Relaxed structures: P-4m2 HgCdTe2(100) [zincblende (110)] on Fm-3m CaF2(110)

2 cells of HgCdTe2(100) on 3 of CaF2(110), with [001] along [1-1-2]; the film is strained by +2.0% and +1.4% in the plane and −1.4% along its normal. The learned potential PET-MAD placed the film on the substrate, for up to three pairs of terminations. DFT then relaxed up to 6 Å on each side of the interface, with the rest of the substrate held and the rest of the film rigid, and the same atoms of each slab alone.

The interface (30 Ca, 10 Cd, 60 F, 10 Hg and 20 Te atoms), relaxed in r2SCAN+rVV10:
130
Lattice="3.8374 5.4269 0 -7.6747 5.4269 0 0 0 53.76" pbc="T T F"
F 0.003 1.426 6.523
F -3.834 4 6.531
F 0.003 4 6.531
F -3.835 6.853 6.523
F 0.003 6.853 6.523
F -3.834 9.427 6.531
Ca -1.916 2.713 6.71
Ca -5.753 8.14 6.71
Ca -1.916 8.14 6.71
Ca -7.673 5.427 8.382
Ca -3.836 5.427 8.382
Ca 0.001 5.427 8.382
F -5.754 4.078 8.487
F -1.916 4.078 8.487
F 1.921 4.078 8.487
F -5.754 6.775 8.485
F -1.917 6.775 8.485
F 1.921 6.775 8.485
F 0.001 1.355 10.368
Ca -1.918 2.713 10.404
Ca 1.919 2.713 10.404
F -3.836 4.071 10.37
F 0.001 4.071 10.37
F -3.836 6.782 10.368
F 0.001 6.782 10.368
Ca -1.918 8.14 10.404
F -3.836 9.498 10.37
Ca 0 0 12.298
F -1.919 1.357 12.298
F -5.756 4.07 12.298
F -1.919 4.07 12.298
F 1.919 4.07 12.298
Ca -3.837 5.427 12.298
Ca 0 5.427 12.298
F -5.756 6.784 12.298
F -1.919 6.784 12.298
F 0 1.357 14.217
Ca -1.919 2.713 14.217
Ca 1.919 2.713 14.217
F -3.837 4.07 14.217
F 0 4.07 14.217
F -3.837 6.784 14.217
F 0 6.784 14.217
Ca -1.919 8.14 14.217
F -3.837 9.497 14.217
Ca 0 0 16.136
F -1.919 1.357 16.136
F -5.756 4.07 16.136
F -1.919 4.07 16.136
F 1.919 4.07 16.136
Ca -3.837 5.427 16.136
Ca 0 5.427 16.136
F -5.756 6.784 16.136
F -1.919 6.784 16.136
F 0 1.357 18.054
Ca -1.919 2.713 18.054
Ca 1.919 2.713 18.054
F -3.837 4.07 18.054
F 0 4.07 18.054
F -3.837 6.784 18.054
F 0 6.784 18.054
Ca -1.919 8.14 18.054
F -3.837 9.497 18.054
F -5.762 4.078 19.944
F -1.937 4.084 19.939
Ca -3.857 5.44 19.934
F 1.903 6.787 19.944
F 1.931 4.077 19.99
Ca 0.012 5.422 19.957
F -5.8 6.804 19.991
F -1.86 6.786 20.008
Ca -3.835 10.845 19.981
Ca -1.946 2.719 21.826
F -3.871 4.049 21.795
F -0.08 4.006 21.801
F -3.848 6.783 21.801
F -0.111 1.328 21.939
Ca 1.92 2.746 21.944
F -3.75 9.454 21.879
F 0.122 6.723 22.016
Ca -1.896 8.114 21.963
F 1.867 4.462 23.516
Ca -3.85 5.413 23.63
F -2.058 3.956 23.727
Ca -0.216 5.232 23.71
Ca -7.525 5.366 23.74
F -1.98 6.634 23.676
F -5.696 6.719 23.7
F -5.631 4.042 23.91
F -1.02 1.366 24.901
Te -4.393 8.787 26.443
Te -0.424 6.139 26.733
Cd 2.368 6.032 26.912
Cd -1.721 8.566 27.029
Te -4.291 4.87 28.869
Hg -5.173 7.613 28.875
Te -0.357 2.136 28.955
Hg -1.448 4.74 28.969
Te -0.429 6.231 31.185
Cd 2.422 6.194 31.184
Te -4.266 8.944 31.185
Cd -1.415 8.907 31.184
Te -0.45 2.162 33.456
Hg -1.432 4.846 33.458
Te -4.287 4.876 33.456
Hg -5.27 7.56 33.458
Te -0.429 6.231 35.729
Cd 2.422 6.194 35.727
Te -4.266 8.944 35.729
Cd -1.415 8.907 35.727
Te -0.45 2.162 37.999
Hg -1.432 4.846 38.001
Te -4.287 4.876 37.999
Hg -5.27 7.56 38.001
Te -0.429 6.231 40.272
Cd 2.422 6.194 40.271
Te -4.266 8.944 40.272
Cd -1.415 8.907 40.271
Te -0.45 2.162 42.543
Hg -1.432 4.846 42.545
Te -4.287 4.876 42.543
Hg -5.27 7.56 42.545
Te -0.413 6.28 44.805
Te -4.251 8.994 44.805
Cd 2.444 6.249 44.876
Cd -1.393 8.962 44.876
Hg -1.694 4.481 46.507
Hg -5.531 7.195 46.507
Te -0.522 2.065 47.264
Te -4.36 4.779 47.264

The strained slab of P-4m2 HgCdTe2(100) [zincblende (110)] alone (10 Cd, 10 Hg and 20 Te atoms), relaxed in r2SCAN+rVV10:
40
Lattice="3.8374 5.4269 0 -7.6747 5.4269 0 0 0 34.56" pbc="T T F"
Te -0.579 6.149 6.876
Te -4.416 8.863 6.876
Cd 2.074 5.831 7.673
Cd -1.764 8.544 7.673
Hg -1.456 4.912 9.236
Hg -5.294 7.625 9.236
Te -0.495 2.201 9.376
Te -4.333 4.914 9.376
Te -0.52 6.235 11.613
Cd 2.332 6.198 11.611
Te -4.357 8.949 11.613
Cd -1.506 8.912 11.611
Te -0.541 2.167 13.883
Te -4.378 4.88 13.883
Hg -1.523 4.851 13.885
Hg -5.361 7.564 13.885
Te -0.52 6.235 16.157
Cd 2.332 6.198 16.155
Te -4.357 8.949 16.157
Cd -1.506 8.912 16.155
Te -0.541 2.167 18.427
Te -4.378 4.88 18.427
Hg -1.523 4.851 18.429
Hg -5.361 7.564 18.429
Te -0.52 6.235 20.7
Cd 2.332 6.198 20.699
Te -4.357 8.949 20.7
Cd -1.506 8.912 20.699
Te -0.541 2.167 22.97
Te -4.378 4.88 22.97
Hg -1.523 4.851 22.973
Hg -5.361 7.564 22.973
Te -0.504 6.284 25.233
Te -4.342 8.998 25.233
Cd 2.353 6.253 25.304
Cd -1.484 8.967 25.304
Hg -1.785 4.485 26.935
Hg -5.622 7.199 26.935
Te -0.613 2.07 27.692
Te -4.451 4.783 27.692

The interface (30 Ca, 10 Cd, 60 F, 10 Hg and 20 Te atoms), relaxed in r2SCAN+rVV10:
130
Lattice="3.8374 5.4269 0 -7.6747 5.4269 0 0 0 56" pbc="T T F"
F 0.003 1.426 7.539
F -3.834 4 7.547
F 0.003 4 7.547
F -3.835 6.853 7.539
F 0.003 6.853 7.539
F -3.834 9.427 7.547
Ca -1.916 2.713 7.726
Ca -5.753 8.14 7.726
Ca -1.916 8.14 7.726
Ca -7.673 5.427 9.398
Ca -3.836 5.427 9.398
Ca 0.001 5.427 9.398
F -5.754 4.078 9.503
F -1.916 4.078 9.503
F 1.921 4.078 9.503
F -5.754 6.775 9.501
F -1.917 6.775 9.501
F 1.921 6.775 9.501
F 0.001 1.355 11.384
Ca -1.918 2.713 11.42
Ca 1.919 2.713 11.42
F -3.836 4.071 11.385
F 0.001 4.071 11.385
F -3.836 6.782 11.384
F 0.001 6.782 11.384
Ca -1.918 8.14 11.42
F -3.836 9.498 11.385
Ca 0 0 13.314
F -1.919 1.357 13.314
F -5.756 4.07 13.314
F -1.919 4.07 13.314
F 1.919 4.07 13.314
Ca -3.837 5.427 13.314
Ca 0 5.427 13.314
F -5.756 6.784 13.314
F -1.919 6.784 13.314
F 0 1.357 15.233
Ca -1.919 2.713 15.233
Ca 1.919 2.713 15.233
F -3.837 4.07 15.233
F 0 4.07 15.233
F -3.837 6.784 15.233
F 0 6.784 15.233
Ca -1.919 8.14 15.233
F -3.837 9.497 15.233
Ca 0 0 17.152
F -1.919 1.357 17.152
F -5.756 4.07 17.152
F -1.919 4.07 17.152
F 1.919 4.07 17.152
Ca -3.837 5.427 17.152
Ca 0 5.427 17.152
F -5.756 6.784 17.152
F -1.919 6.784 17.152
F 0 1.357 19.07
Ca -1.919 2.713 19.07
Ca 1.919 2.713 19.07
F -3.837 4.07 19.07
F 0 4.07 19.07
F -3.837 6.784 19.07
F 0 6.784 19.07
Ca -1.919 8.14 19.07
F -3.837 9.497 19.07
Ca 0 0.001 20.961
F -1.92 1.357 20.995
F -1.925 4.069 20.99
F 1.922 4.069 20.998
Ca -3.838 5.427 20.959
Ca -0.002 5.426 20.963
F -5.76 6.785 20.986
F -1.916 6.787 20.997
F -1.92 9.496 20.989
F 0.001 1.362 22.875
F -3.844 4.068 22.876
F -0.019 4.058 22.866
F -3.85 6.796 22.865
F 0.006 6.794 22.886
F -3.818 9.489 22.887
Ca -1.921 2.711 22.987
Ca 1.913 2.715 22.969
Ca -1.915 8.143 22.974
Ca -7.666 5.427 24.66
Ca -3.835 5.44 24.654
Ca -0.016 5.422 24.663
F -1.939 4.135 24.831
F 1.893 4.144 24.777
F -5.759 6.721 24.835
F -1.952 6.737 24.799
F -5.717 4.124 24.877
F 1.951 6.723 24.853
Te -4.112 9.096 27.607
Te -0.164 6.468 27.766
Hg -1.479 8.852 28.298
Hg 2.498 6.107 28.41
Te -3.981 5.196 30.047
Cd -1.138 5.159 30.037
Cd -4.928 7.881 30.029
Te -0.096 2.506 30.104
Hg -1.126 1.074 32.338
Hg -4.963 3.788 32.338
Te -0.146 6.533 32.335
Te -3.984 9.246 32.335
Te -0.155 2.482 34.609
Te -3.992 5.195 34.609
Cd -1.14 5.158 34.607
Cd -4.978 7.872 34.607
Hg -1.126 1.074 36.881
Hg -4.963 3.788 36.881
Te -0.146 6.533 36.879
Te -3.984 9.246 36.879
Te -0.155 2.482 39.152
Te -3.992 5.195 39.152
Cd -1.14 5.158 39.151
Cd -4.978 7.872 39.151
Hg -1.126 1.074 41.425
Hg -4.963 3.788 41.425
Te -0.146 6.533 41.423
Te -3.984 9.246 41.423
Te -0.155 2.482 43.696
Te -3.992 5.195 43.696
Cd -1.14 5.158 43.694
Cd -4.978 7.872 43.694
Te -0.132 6.583 45.932
Te -3.97 9.297 45.932
Hg -1.092 1.158 46.071
Hg -4.929 3.871 46.071
Cd -1.396 4.8 47.659
Cd -5.233 7.513 47.659
Te -0.237 2.369 48.447
Te -4.075 5.082 48.447

The strained slab of P-4m2 HgCdTe2(100) [zincblende (110)] alone (10 Cd, 10 Hg and 20 Te atoms), relaxed in r2SCAN+rVV10:
40
Lattice="3.8374 5.4269 0 -7.6747 5.4269 0 0 0 34.56" pbc="T T F"
Te -0.22 6.474 6.88
Te -4.055 9.187 6.88
Hg 2.42 6.136 7.666
Hg -1.416 8.852 7.669
Cd -1.11 5.211 9.236
Cd -4.949 7.926 9.235
Te -0.127 2.532 9.344
Te -3.963 5.248 9.346
Hg -1.14 1.088 11.584
Hg -4.978 3.802 11.584
Te -0.161 6.547 11.581
Te -3.998 9.26 11.581
Te -0.169 2.496 13.854
Te -4.006 5.209 13.854
Cd -1.155 5.172 13.853
Cd -4.992 7.886 13.853
Hg -1.14 1.088 16.127
Hg -4.978 3.802 16.127
Te -0.161 6.547 16.125
Te -3.998 9.26 16.125
Te -0.169 2.496 18.398
Te -4.006 5.209 18.398
Cd -1.155 5.172 18.396
Cd -4.992 7.886 18.396
Hg -1.14 1.088 20.671
Hg -4.978 3.802 20.671
Te -0.161 6.547 20.668
Te -3.998 9.26 20.668
Te -0.169 2.496 22.942
Te -4.006 5.209 22.942
Cd -1.155 5.172 22.94
Cd -4.992 7.886 22.94
Te -0.147 6.597 25.177
Te -3.984 9.311 25.177
Hg -1.106 1.172 25.317
Hg -4.943 3.885 25.317
Cd -1.41 4.814 26.905
Cd -5.247 7.527 26.905
Te -0.252 2.383 27.692
Te -4.089 5.096 27.692
